Relaxed structures: amorphous SiO2/HfO2 with an oxide layer of 75% Th and 25% Ta

Each slab has the added oxide between SiO2 below and HfO2 above. Learned potentials melted, quenched and relaxed it. DFT then relaxed only its middle, for up to 12 steps.

A slab (Hf24O113Si24Ta2Th6), relaxed in r2SCAN:
169
Lattice="10.5 0 0 0 10.5 0 0 0 30" pbc="T T F"
O 7.79 6.24 5.442
O 10.41 6.859 5.433
O 4.939 6.402 5.494
O 6.233 4.165 5.668
O 9.533 4.225 5.773
O 2.525 7.428 5.817
O 0.733 9.463 5.804
O 2.498 0.951 5.982
Si 6.339 5.727 5.998
Si 9.263 5.832 6.025
O 10.414 1.648 6.089
O 7.831 2.153 6.064
O 5.089 1.95 6.226
Si 0.988 7.881 6.153
Si 1.001 0.464 6.43
Si 6.422 2.822 6.535
Si 9.294 2.764 6.498
Si 3.802 6.824 6.609
Si 3.625 1.691 6.894
O 2.949 3.075 7.381
O 3.467 5.588 7.643
O 6.349 5.993 7.604
O 9.305 6.053 7.649
O 4.55 7.909 7.575
O 0.857 7.606 7.755
O 0.977 0.293 8.036
O 1.061 4.887 7.992
O 3.947 0.714 8.127
O 9.174 3.035 8.122
O 6.599 3.22 8.122
O 7.126 8.416 8.079
Si 2.572 4.368 8.255
Si 5.906 7.375 8.309
Si 0.24 6.236 8.385
O 9.079 9.995 8.768
O 6.504 0.295 8.872
Si 7.905 3.385 9.099
Si 7.565 9.588 9.098
Si 0.088 10.291 9.331
Si 4.99 0.773 9.402
O 2.926 4.101 9.796
O 4.894 2.295 9.936
O 7.894 4.775 9.913
O 5.6 7.359 9.894
O 0.165 6.473 9.989
O 0.671 9.008 10.138
O 7.831 2.207 10.191
O 0.004 0.953 10.463
O 5.335 4.769 10.628
O 7.604 8.922 10.579
Si 4.206 3.579 10.652
O 4.659 10.393 10.78
Si 6.845 4.95 11.146
Si 0.46 7.682 11.068
Si 6.551 7.812 11.108
Si 7.537 2.195 11.757
O 7.098 6.434 11.761
O 1.787 7.335 11.948
Si 10.328 1.128 12.069
O 6.423 1.112 12.19
O 3.837 3.304 12.17
O 7.094 3.715 12.208
O 9.781 7.824 12.168
O 5.827 8.685 12.271
Si 5.388 10.326 12.263
O 0.738 2.44 12.433
O 8.841 1.694 12.497
O 10.482 10.283 12.92
O 3.974 6.539 13.171
Si 2.567 7.305 13.373
O 9.693 4.511 13.628
Si 0.305 3.357 13.7
O 5.079 10.371 13.836
Ta 9.484 8.78 13.857
Th 4.217 4.449 14.029
O 2.839 8.764 14.016
O 7.95 9.814 14.089
O 6.214 5.553 14.335
O 1.667 3.914 14.415
O 8.341 7.248 14.456
O 1.786 6.559 14.657
Th 6.072 7.942 14.678
O 10.193 2.204 14.754
Hf 8.151 5.061 14.909
Th 6.732 1.165 15.108
O 4.783 2.489 15.052
O 7.627 3.188 15.186
O 0.134 8.858 15.312
O 1.902 0.688 16.14
Hf 1.334 5.134 16.095
O 4.406 7.363 16.132
Th 2.295 8.744 16.141
O 6.355 9.489 16.306
Ta 0.359 1.654 16.375
O 3.445 4.619 16.356
O 9.778 5.298 16.392
O 7.104 5.831 16.759
Th 3.82 2.287 17.062
O 1.161 3.171 17.098
O 5.919 1.341 17.196
O 9.619 0.653 17.306
O 1.736 6.726 17.352
O 3.664 10.246 17.74
Th 4.999 5.954 17.811
Hf 8.57 5.565 18.127
Hf 6.014 10.052 18.254
O 4.844 3.742 18.601
O 1.192 9.08 18.64
O 8.446 3.746 18.659
O 5.161 8.23 18.67
O 7.911 9.175 18.798
O 2.889 1.997 19.217
Hf 9.666 10.286 19.215
O 1.174 4.815 19.262
Hf 1.321 6.746 19.269
O 9.741 6.815 19.287
Hf 2.494 10.449 19.348
O 7.099 6.326 19.418
O 0.718 1.066 19.737
O 3.377 6.561 19.716
O 5.175 0.805 19.77
O 8.342 1.047 19.883
Hf 4.691 2.651 20.348
Hf 1.298 3.075 20.259
Hf 8.212 2.866 20.407
Hf 8.111 7.849 20.368
Hf 4.552 7.952 20.54
O 9.715 9.07 20.848
O 3.118 9.262 20.841
O 6.404 3.569 20.929
O 9.968 3.611 20.977
O 3.022 3.696 21.017
O 6.394 8.745 20.985
O 1.189 2.483 22.586
O 4.687 2.482 22.586
O 8.188 2.482 22.587
O 1.186 7.732 22.587
O 4.688 7.733 22.589
O 8.188 7.733 22.589
O 1.191 5.008 22.779
O 4.688 5.007 22.782
O 8.189 5.006 22.785
O 1.189 10.258 22.782
O 4.691 10.257 22.781
O 8.188 10.256 22.786
Hf 2.939 3.893 23.071
Hf 6.437 3.894 23.071
Hf 9.94 3.894 23.07
Hf 2.938 9.145 23.071
Hf 6.438 9.143 23.075
Hf 9.939 9.143 23.073
Hf 1.19 1.23 24.169
Hf 4.689 1.228 24.169
Hf 8.188 1.229 24.171
Hf 1.19 6.478 24.169
Hf 4.688 6.478 24.171
Hf 8.19 6.478 24.172
O 2.938 2.522 24.542
O 6.435 2.521 24.541
O 9.939 2.52 24.54
O 2.935 7.772 24.541
O 6.438 7.771 24.547
O 9.939 7.768 24.544
O 2.94 0.081 24.596
O 6.438 0.081 24.6
O 9.939 0.081 24.596
O 2.939 5.331 24.598
O 6.437 5.332 24.595
O 9.942 5.328 24.595

A slab (Hf24O113Si24Ta2Th6), relaxed in r2SCAN:
169
Lattice="10.5 0 0 0 10.5 0 0 0 30" pbc="T T F"
O 8.519 3.264 5.427
O 7.074 5.351 5.356
O 4.987 6.878 5.516
O 9.658 9.838 5.547
O 0.181 1.954 5.695
O 0.359 4.674 5.708
O 10.15 7.222 5.719
O 5.812 2.971 5.794
O 3.707 4.437 5.831
O 2.232 6.563 5.786
O 7.643 7.976 5.796
Si 7.146 3.866 6.024
Si 6.57 6.749 6.006
Si 9.993 3.36 6.118
Si 3.713 6.039 6.179
Si 9.18 8.419 6.223
Si 0.029 0.477 6.347
Si 0.732 6.16 6.287
O 3.584 1.677 6.439
Si 4.358 3.107 6.528
O 1.559 10.446 6.555
Si 2.772 0.63 7.397
O 7.267 3.893 7.649
O 6.54 6.491 7.595
O 9.819 3.483 7.73
O 9.779 0.637 7.791
O 3.912 6.239 7.783
O 9.44 8.628 7.842
O 0.684 6.24 7.917
O 3.672 9.899 7.999
O 4.418 3.445 8.098
O 2.139 1.494 8.626
Si 8.556 4.02 8.604
Si 5.299 6.483 8.607
O 8.817 5.601 8.927
Si 9.726 9.904 8.868
O 5.161 7.942 9.188
Si 10.309 6.181 9.279
Si 4.429 9.352 9.376
Si 4.424 3.815 9.684
O 5.313 5.31 9.74
O 8.384 10.142 9.739
O 0.498 10.258 9.804
Si 1.341 1.159 10.01
O 8.247 3.343 10.01
O 5.731 10.165 10.02
O 2.909 4.019 10.157
O 0.579 5.171 10.232
O 10 7.529 10.166
O 0.645 2.565 10.375
O 3.288 9.118 10.478
Si 7.155 9.66 10.657
O 5.316 3.036 10.768
Si 1.421 3.935 10.828
O 7.41 8.042 10.854
O 2.317 0.865 11.257
Th 7.095 4.555 11.401
Si 8.906 7.543 11.408
Si 2.905 9.957 11.823
O 8.738 6.064 12.001
O 7.326 10.323 12.176
O 1.438 4.122 12.405
O 9.362 8.697 12.442
O 1.799 9.133 12.664
O 4.199 10.283 12.676
O 7.039 3.331 13.059
Si 8.609 9.911 13.239
Th 5.519 1.436 13.293
O 9.517 0.712 13.444
O 3.984 2.789 13.993
Th 0.525 5.054 14.191
Si 1.58 8.88 14.251
O 9.855 3.095 14.523
O 0.771 7.494 14.514
O 8.092 9.367 14.661
O 3.06 8.632 14.92
O 2.816 5.022 15.019
O 8.883 5.768 15.037
O 0.876 10.155 14.97
O 6.867 1.607 15.056
O 5.484 4.652 15.127
O 5.48 9.98 15.13
Ta 10.345 1.329 15.162
Si 4.039 3.919 15.158
Th 7.584 3.82 15.417
Si 4.056 9.61 15.806
O 3.363 0.482 16.211
O 9.053 0.842 16.327
Hf 7.143 10.418 16.257
O 1.097 2.285 16.37
O 0.59 5.462 16.445
Th 9.567 7.502 16.392
O 3.864 3.162 16.627
Th 2.764 6.63 16.895
O 4.373 8.613 17.048
O 9.014 3.616 17.211
O 7.846 8.769 17.187
O 6.487 3.073 17.366
O 1.099 8.142 17.355
Hf 2.575 1.563 17.725
O 4.346 5.501 17.8
Hf 0.446 3.908 17.866
Ta 4.971 3.787 18.295
O 6.317 0.027 18.448
O 1.919 5.208 18.588
O 9.316 7.158 18.597
O 2.758 10.302 18.704
O 6.58 5.181 18.754
O 0.77 2.034 18.929
O 3.611 2.642 19
Hf 7.919 3.685 19.012
Hf 4.585 9.242 19.039
O 9.882 9.878 18.956
O 9.784 4.514 19.296
O 3.159 7.757 19.329
Hf 8.053 8.749 19.278
Hf 1.275 8.967 19.271
O 6.075 7.944 19.439
O 6.014 2.898 19.836
O 8.363 1.959 19.904
Hf 10.079 0.926 20.258
Hf 6.449 1.03 20.398
Hf 2.591 6.005 20.389
O 0.933 7.398 20.437
Hf 6.402 6.218 20.459
Hf 9.803 6.157 20.454
O 4.526 5.326 20.742
O 4.867 10.266 20.739
O 8.149 7.412 20.77
O 8.022 10.176 20.811
O 7.977 4.873 20.883
O 1.023 10.191 20.888
O 1.039 4.947 21.008
O 2.821 0.93 22.538
O 6.326 0.927 22.538
O 9.824 0.93 22.541
O 2.821 6.181 22.54
O 6.326 6.177 22.535
O 9.827 6.178 22.535
O 6.324 3.65 22.728
O 2.825 3.651 22.735
O 9.825 3.65 22.737
O 2.824 8.903 22.737
O 6.325 8.899 22.731
O 9.824 8.901 22.732
Hf 1.075 4.766 23.023
Hf 4.575 4.765 23.019
Hf 8.075 4.764 23.018
Hf 1.073 10.017 23.024
Hf 4.575 10.015 23.02
Hf 8.075 10.017 23.022
Hf 2.824 2.179 24.124
Hf 6.324 2.179 24.121
Hf 9.824 2.179 24.128
Hf 2.823 7.429 24.125
Hf 6.325 7.427 24.121
Hf 9.823 7.428 24.121
O 1.074 0.884 24.499
O 4.574 0.882 24.493
O 8.075 0.884 24.497
O 4.575 3.324 24.546
O 8.071 3.327 24.548
O 1.072 6.134 24.498
O 4.576 6.132 24.494
O 8.075 6.133 24.491
O 1.071 8.577 24.549
O 4.575 8.574 24.548
O 8.073 8.575 24.548
O 1.075 3.327 24.551

A slab (Hf24O113Si24Ta2Th6), relaxed in r2SCAN:
169
Lattice="10.5 0 0 0 10.5 0 0 0 30" pbc="T T F"
O 1.726 0.815 5.488
O 8.563 4.352 5.542
O 8.873 7.211 5.621
O 9.904 9.843 5.609
O 4.494 1.259 5.687
O 7.326 1.817 5.812
O 9.898 2.016 5.846
O 2.766 3.223 5.869
O 5.592 3.574 6.093
Si 0.227 0.651 6.15
Si 2.967 1.622 6.18
Si 8.563 2.838 6.227
Si 8.208 5.837 6.197
O 6.58 5.995 6.15
Si 5.797 2.002 6.355
O 1.761 5.754 6.374
Si 9.53 8.482 6.437
Si 2.728 4.519 6.823
Si 5.654 4.928 6.958
O 0.451 7.987 6.991
O 4.114 5.325 7.084
Si 1.43 6.865 7.525
O 8.553 8.902 7.65
O 0.432 0.506 7.766
O 2.876 1.287 7.774
O 8.455 3.114 7.841
O 8.64 5.703 7.768
O 5.712 1.647 7.925
O 2.188 3.916 8.238
O 2.737 7.598 8.155
O 6.353 4.644 8.405
Si 7.969 4.474 8.615
Si 1.719 0.686 8.749
O 0.811 6.047 8.777
Si 8.082 9.222 9.147
O 6.681 10.021 9.068
Si 5.983 0.939 9.323
O 2.434 9.921 9.352
Si 1.9 4.973 9.459
O 3.37 5.648 9.646
Si 2.339 8.363 9.593
O 7.822 7.792 9.873
O 1.271 1.618 10.023
O 9.296 9.908 9.979
O 4.559 0.838 10.101
O 8.45 4.431 10.143
O 0.836 8.157 10.198
O 6.968 1.769 10.327
O 5.675 6.595 10.446
Si 4.126 6.544 10.742
O 3.435 7.998 10.723
O 3.906 3.275 10.979
O 1.66 4.481 11.016
Si 10.285 9.101 11.025
Si 6.958 7.294 11.145
Si 4.122 1.725 11.368
Si 1.21 1.199 11.594
Si 8.275 4.616 11.747
O 0.694 10.214 11.777
Si 6.88 1.91 11.937
Si 3.054 4.305 11.932
O 7.67 6.084 12.013
O 2.777 1.205 12.136
O 3.831 5.747 12.142
O 9.449 8.376 12.147
O 6.57 8.424 12.197
O 7.207 3.485 12.293
O 5.33 1.657 12.43
O 0.406 2.139 12.616
O 9.657 4.399 12.552
O 7.677 0.943 12.916
O 3.101 3.769 13.439
Si 10.22 3.274 13.592
Th 8.083 8.765 13.842
O 9.025 2.872 14.591
O 9.235 7.151 14.648
O 3.475 10.162 14.642
O 0.878 3.62 14.678
O 9.202 0.021 14.782
Th 2.847 1.848 14.868
O 4.996 7.429 14.892
O 4.993 2.685 15.008
Th 4.926 5.024 15.002
Th 7.156 1.789 15.082
O 6.298 10.027 15.343
Ta 4.673 9.117 15.574
O 6.709 4.583 16.073
O 0.652 1.522 16.332
O 0.847 9.18 16.282
Th 10.475 7.032 16.366
O 9.303 5.011 16.479
Ta 10.003 10.46 16.464
Hf 0.135 3.544 16.657
O 1.335 5.135 16.803
O 8.759 8.817 16.817
O 8.358 1.366 16.879
O 3.925 5.168 16.851
O 3.336 1.757 16.962
O 4.034 8.938 17.318
Th 7.759 5.044 18.051
O 9.381 3.26 18.437
Hf 2.675 5.156 18.392
O 1.39 3.3 18.499
O 9.371 6.857 18.463
O 1.486 7.046 18.529
O 6.748 7.168 18.54
O 9.697 10.475 18.521
O 6.719 3.025 18.61
O 7.027 10.33 18.73
Hf 2.818 1.796 18.832
Hf 8.263 8.624 18.77
O 1.977 10.374 18.844
Hf 8.227 1.57 18.914
Hf 2.88 8.498 18.953
O 3.815 3.681 19.321
O 3.885 6.59 19.269
O 4.477 1.315 19.881
Hf 5.526 3.193 20.18
Hf 0.146 3.446 20.202
Hf 0.16 6.777 20.172
Hf 5.595 7.016 20.168
O 4.433 8.847 20.179
Hf 0.413 10.39 20.204
O 9.5 5.099 20.344
O 9.662 8.645 20.279
Hf 5.76 10.334 20.262
O 9.623 1.615 20.425
O 6.368 5.1 20.432
O 1.573 5.135 20.53
O 6.909 1.601 20.71
O 1.645 1.69 20.662
O 1.661 8.583 20.684
O 6.948 8.589 20.697
O 0.461 3.365 22.313
O 5.711 3.366 22.319
O 0.459 6.867 22.314
O 5.709 6.868 22.32
O 0.459 10.365 22.314
O 5.708 10.366 22.32
O 2.99 3.366 22.513
O 8.238 3.367 22.517
O 2.988 6.866 22.513
O 8.236 6.869 22.517
O 2.987 10.367 22.514
O 8.236 10.367 22.517
Hf 1.876 1.617 22.797
Hf 7.125 1.618 22.805
Hf 1.877 5.115 22.798
Hf 7.127 5.117 22.803
Hf 1.875 8.616 22.798
Hf 7.123 8.618 22.806
Hf 4.462 3.365 23.903
Hf 9.714 3.366 23.901
Hf 4.46 6.865 23.904
Hf 9.712 6.867 23.901
Hf 4.459 10.366 23.904
Hf 9.712 10.366 23.901
O 0.507 1.617 24.269
O 3.315 1.617 24.326
O 5.756 1.616 24.276
O 8.567 1.617 24.33
O 0.508 5.114 24.269
O 3.316 5.116 24.327
O 5.757 5.116 24.274
O 8.568 5.119 24.329
O 0.507 8.617 24.272
O 3.314 8.616 24.326
O 5.755 8.616 24.279
O 8.568 8.618 24.33

A slab (Hf24O113Si24Ta2Th6), relaxed in r2SCAN:
169
Lattice="10.5 0 0 0 10.5 0 0 0 30" pbc="T T F"
O 9.453 1.031 5.5
O 2.692 1.472 5.512
O 0.976 9.902 5.492
O 3.265 4.152 5.734
O 9.105 8.671 5.698
O 3.424 9.337 5.685
O 4.354 6.725 5.758
O 8.498 3.562 5.881
Si 9.963 10.041 6.011
O 0.69 3.065 6.13
Si 2.359 10.477 6.107
O 5.934 4.643 6.169
O 8.193 6.123 6.225
Si 9.647 2.476 6.294
Si 2.338 2.895 6.262
Si 4.397 5.188 6.372
Si 4.208 8.184 6.505
Si 7.524 4.675 6.609
Si 8.807 7.499 6.831
O 5.645 8.907 6.783
O 9.979 10.101 7.633
O 2.252 0.192 7.739
O 10.143 7.243 7.695
O 2.799 2.696 7.819
O 9.347 2.107 7.858
O 3.961 5.355 7.941
O 3.351 7.867 7.858
O 7.769 8.031 7.938
O 7.481 0.161 7.985
Si 6.704 9.219 7.968
O 7.533 4.379 8.196
Si 9.003 0.622 8.415
Si 2.952 1.328 8.683
Si 3.072 6.487 8.693
O 1.5 6.109 8.826
O 4.458 0.77 8.947
Si 0.398 7.259 9.139
O 5.91 9.114 9.376
Si 6.688 4.03 9.527
O 1.226 8.625 9.498
O 9.29 0.748 9.971
O 2.323 1.687 10.089
O 6.522 2.61 10.139
Si 4.859 10.136 10.061
O 5.755 5.1 10.179
O 3.641 6.499 10.183
O 10.112 6.871 10.501
O 3.6 9.261 10.54
Si 2.052 8.94 10.881
O 3.399 3.941 11.005
Si 4.298 5.297 11.028
O 0.71 3.391 11.132
Si 2.222 2.827 11.229
O 5.554 0.425 11.267
Si 8.971 0.609 11.566
O 1.515 10.215 11.64
Si 6.256 1.825 11.702
O 8.504 9.607 11.749
O 1.722 7.731 11.89
O 7.806 1.621 12.033
Si 0.298 6.935 12.041
O 8.89 4.454 12.093
Si 10.453 4.142 12.355
O 4.621 5.919 12.424
O 10.181 1.117 12.51
O 0.848 5.483 12.482
O 2.224 2.024 12.646
Si 1.219 0.713 12.842
O 5.474 2.598 12.821
O 9.744 7.466 13.1
Th 7.623 8.31 13.274
O 6.978 5.63 13.46
O 10.292 3.549 13.894
Si 5.402 5.983 13.856
Ta 8.369 4.395 14.086
O 6.332 10.039 14.139
O 1.375 0.237 14.35
O 5.532 7.537 14.261
O 7.524 2.978 14.82
O 4.754 4.872 14.78
Th 5.379 2.292 15.29
O 8.006 8.546 15.388
O 8.843 5.455 15.487
O 3.182 2.742 15.637
O 3.995 9.652 15.696
Ta 5.798 9.231 15.793
Th 1.053 2.249 15.868
O 2.91 6.965 15.885
Th 1.918 8.905 16.13
Th 3.398 5.08 16.691
O 6.123 0.339 16.792
O 5.52 3.741 16.917
O 1.164 4.103 16.92
O 6.095 7.631 16.909
O 0.915 0.367 16.966
Th 8.563 7.134 16.997
O 0.267 7.615 16.96
O 10.022 2.245 18.586
O 4.709 5.679 18.624
O 7.319 5.799 18.634
O 2.156 8.984 18.555
O 4.744 2.085 18.736
O 2.011 2.236 18.743
O 7.245 2.2 18.748
O 2.073 5.718 18.748
O 9.962 5.736 18.682
O 7.465 8.935 18.691
O 4.849 9.204 18.757
Hf 5.92 3.824 18.937
O 10.12 9.216 18.892
Hf 5.94 0.45 18.993
Hf 0.641 0.513 19.029
Hf 0.692 3.969 19.012
Hf 5.903 7.453 19.04
Hf 0.694 7.437 19.096
Hf 8.591 2.233 20.226
Hf 3.369 9.176 20.234
Hf 3.346 2.145 20.254
Hf 3.362 5.671 20.31
Hf 8.557 5.676 20.293
Hf 8.629 9.202 20.305
O 4.457 3.914 20.408
O 4.461 0.412 20.516
O 9.688 0.539 20.494
O 9.71 3.949 20.464
O 4.442 7.412 20.496
O 9.693 7.402 20.527
O 1.931 0.365 20.634
O 7.172 0.368 20.649
O 1.918 3.969 20.699
O 7.172 3.986 20.662
O 1.934 7.45 20.73
O 7.142 7.389 20.733
O 3.057 2.181 22.382
O 8.308 2.18 22.383
O 3.057 5.675 22.38
O 8.306 5.677 22.384
O 3.056 9.18 22.377
O 8.305 9.178 22.382
O 0.529 2.183 22.578
O 5.779 2.176 22.571
O 0.527 5.679 22.576
O 5.779 5.673 22.576
O 0.528 9.18 22.578
O 5.778 9.174 22.574
Hf 1.644 0.431 22.864
Hf 6.894 0.426 22.864
Hf 1.647 3.931 22.866
Hf 6.897 3.925 22.864
Hf 1.642 7.429 22.861
Hf 6.893 7.425 22.865
Hf 4.311 2.174 23.965
Hf 9.56 2.18 23.969
Hf 4.308 5.672 23.965
Hf 9.559 5.677 23.968
Hf 4.306 9.174 23.962
Hf 9.556 9.178 23.968
O 3.013 0.426 24.337
O 8.263 0.428 24.34
O 3.016 3.929 24.341
O 8.265 3.928 24.341
O 3.012 7.43 24.333
O 8.261 7.431 24.34
O 0.205 0.43 24.389
O 5.455 0.425 24.387
O 0.208 3.931 24.394
O 5.458 3.921 24.39
O 0.204 7.427 24.39
O 5.453 7.423 24.389

A slab (Hf24O113Si24Ta2Th6), relaxed in r2SCAN:
169
Lattice="10.5 0 0 0 10.5 0 0 0 30" pbc="T T F"
O 9.097 1.572 5.351
O 8.231 4.339 5.439
O 7.171 6.848 5.441
O 8.261 9.441 5.496
O 0.413 10.182 5.74
Si 9.341 0.075 6.002
Si 8.939 3.014 6.142
O 5.529 4.785 6.111
Si 7.1 5.345 6.121
Si 7.196 8.347 6.128
O 5.653 8.899 6.146
O 3.192 10.084 6.092
O 5.599 0.946 6.325
O 2.897 3.779 6.564
O 10.487 3.394 6.653
Si 4.717 10.113 6.712
Si 1.708 10.411 6.723
O 1.726 1.472 7.162
O 7.702 2.66 7.166
Si 1.526 3.075 7.227
Si 4.393 4.19 7.169
Si 6.295 1.896 7.463
O 9.164 0.213 7.619
O 7.541 5.536 7.681
O 7.702 8.119 7.658
O 5.116 2.912 7.865
O 1.435 9.415 7.98
O 4.487 10.1 8.321
O 4.138 5.215 8.402
Si 7.386 6.855 8.624
O 6.744 0.899 8.655
O 1.603 3.578 8.761
Si 8.28 0.438 8.94
O 5.848 6.997 9.123
Si 1.897 9.444 9.522
O 0.33 6.661 9.578
O 8.912 1.737 9.707
O 9.48 4.259 9.713
Si 4.872 5.751 9.736
O 2.803 8.149 9.685
Si 4.416 0.104 9.844
O 8.219 6.567 9.984
O 2.781 0.259 10.069
O 4.974 1.579 10.116
O 8.365 9.82 10.117
Si 9.702 5.784 10.233
O 5.64 4.345 10.323
Si 1.767 3.454 10.354
Si 9.583 2.874 10.59
O 0.772 9.438 10.703
O 0.684 2.275 10.807
O 3.268 3.227 10.844
O 5.061 9.507 10.843
Si 4.866 2.992 10.869
O 3.972 6.166 10.983
O 1.191 4.7 11.173
Th 1.797 7.06 11.285
Si 8.116 10.112 11.714
O 6.948 0.69 11.848
O 9.668 6.02 11.889
O 9.135 3.276 12.06
O 5.373 2.624 12.37
O 7.859 8.692 12.405
O 3.041 9.085 12.448
Si 4.664 9.13 12.392
Th 7.461 6.581 12.502
Th 1.367 0.152 12.56
O 9.326 0.344 12.666
O 5.267 7.695 12.881
Si 6.017 1.274 13.121
O 2.245 5.834 13.206
O 0.575 8.648 13.341
O 5.155 10.375 13.319
Th 0.236 4.331 13.41
O 5.952 5.224 13.364
O 2.134 2.976 13.507
Hf 4.063 6.064 13.807
O 7.427 1.846 13.928
Si 8.948 1.209 14.091
O 10.153 2.23 14.294
O 8.466 5.165 14.258
O 2.277 0.639 14.635
O 5.151 1.863 14.646
Si 0.318 8.052 14.809
Ta 3.33 2.448 14.858
Th 6.547 3.842 15.05
O 4.15 4.279 15.007
O 0.364 6.408 14.96
O 3.623 7.315 15.173
O 9.197 8.145 15.25
O 8.855 0.244 15.374
O 1.338 8.777 15.875
Hf 9.078 6.179 16.025
O 6.872 6.095 16.075
O 2.819 2.168 16.594
O 7.796 2.739 16.633
O 9.963 4.477 16.604
Hf 1.707 0.343 16.664
Hf 3.043 7.871 16.958
O 3.571 9.802 17.035
Th 8.412 9.521 17.162
O 0.359 1.827 17.436
Si 6.018 6.304 17.489
O 4.433 6.501 17.491
Ta 9.376 2.978 17.575
O 9.332 7.303 17.667
O 10.494 9.873 17.792
O 6.612 7.724 18.073
O 6.149 0.305 18.321
O 6.48 4.943 18.253
O 1.602 7.322 18.396
O 2.183 0.438 18.695
O 8.875 1.164 18.967
Hf 4.197 10.412 18.957
O 9.043 3.845 19.175
O 3.746 8.507 19.424
Hf 0.37 0.569 19.478
Hf 10.119 7.603 19.504
O 8.459 9.082 19.573
O 3.181 5.029 19.688
O 4.012 1.785 19.892
Hf 7.183 0.771 19.957
Hf 7.367 4.543 20.003
Hf 2.657 6.899 20.035
O 8.504 6.418 20.071
Hf 6.939 7.785 20.075
Hf 2.807 3.236 20.321
O 0.983 2.403 20.407
O 6.609 2.613 20.414
O 0.502 9.33 20.478
O 5.983 6.037 20.589
O 0.772 6.283 20.558
O 5.97 9.597 20.558
O 2.083 0.718 22.163
O 7.335 0.726 22.17
O 2.085 4.222 22.165
O 7.335 4.216 22.17
O 2.084 7.72 22.169
O 7.334 7.72 22.169
O 4.807 0.721 22.359
O 10.056 0.72 22.359
O 4.807 4.219 22.363
O 10.057 4.221 22.361
O 4.808 7.719 22.364
O 10.056 7.721 22.363
Hf 0.671 2.47 22.645
Hf 0.672 9.47 22.649
Hf 5.925 2.47 22.655
Hf 0.672 5.971 22.651
Hf 5.921 5.969 22.653
Hf 5.922 9.471 22.651
Hf 3.335 0.718 23.749
Hf 8.588 0.72 23.753
Hf 3.335 4.218 23.751
Hf 8.587 4.219 23.754
Hf 3.336 7.718 23.752
Hf 8.586 7.72 23.753
O 2.041 2.471 24.119
O 7.292 2.473 24.133
O 2.041 5.97 24.126
O 7.292 5.971 24.126
O 2.041 9.474 24.124
O 7.292 9.473 24.124
O 4.482 2.467 24.177
O 9.735 2.469 24.174
O 4.483 5.968 24.177
O 9.734 5.97 24.177
O 4.482 9.469 24.174
O 9.734 9.47 24.177
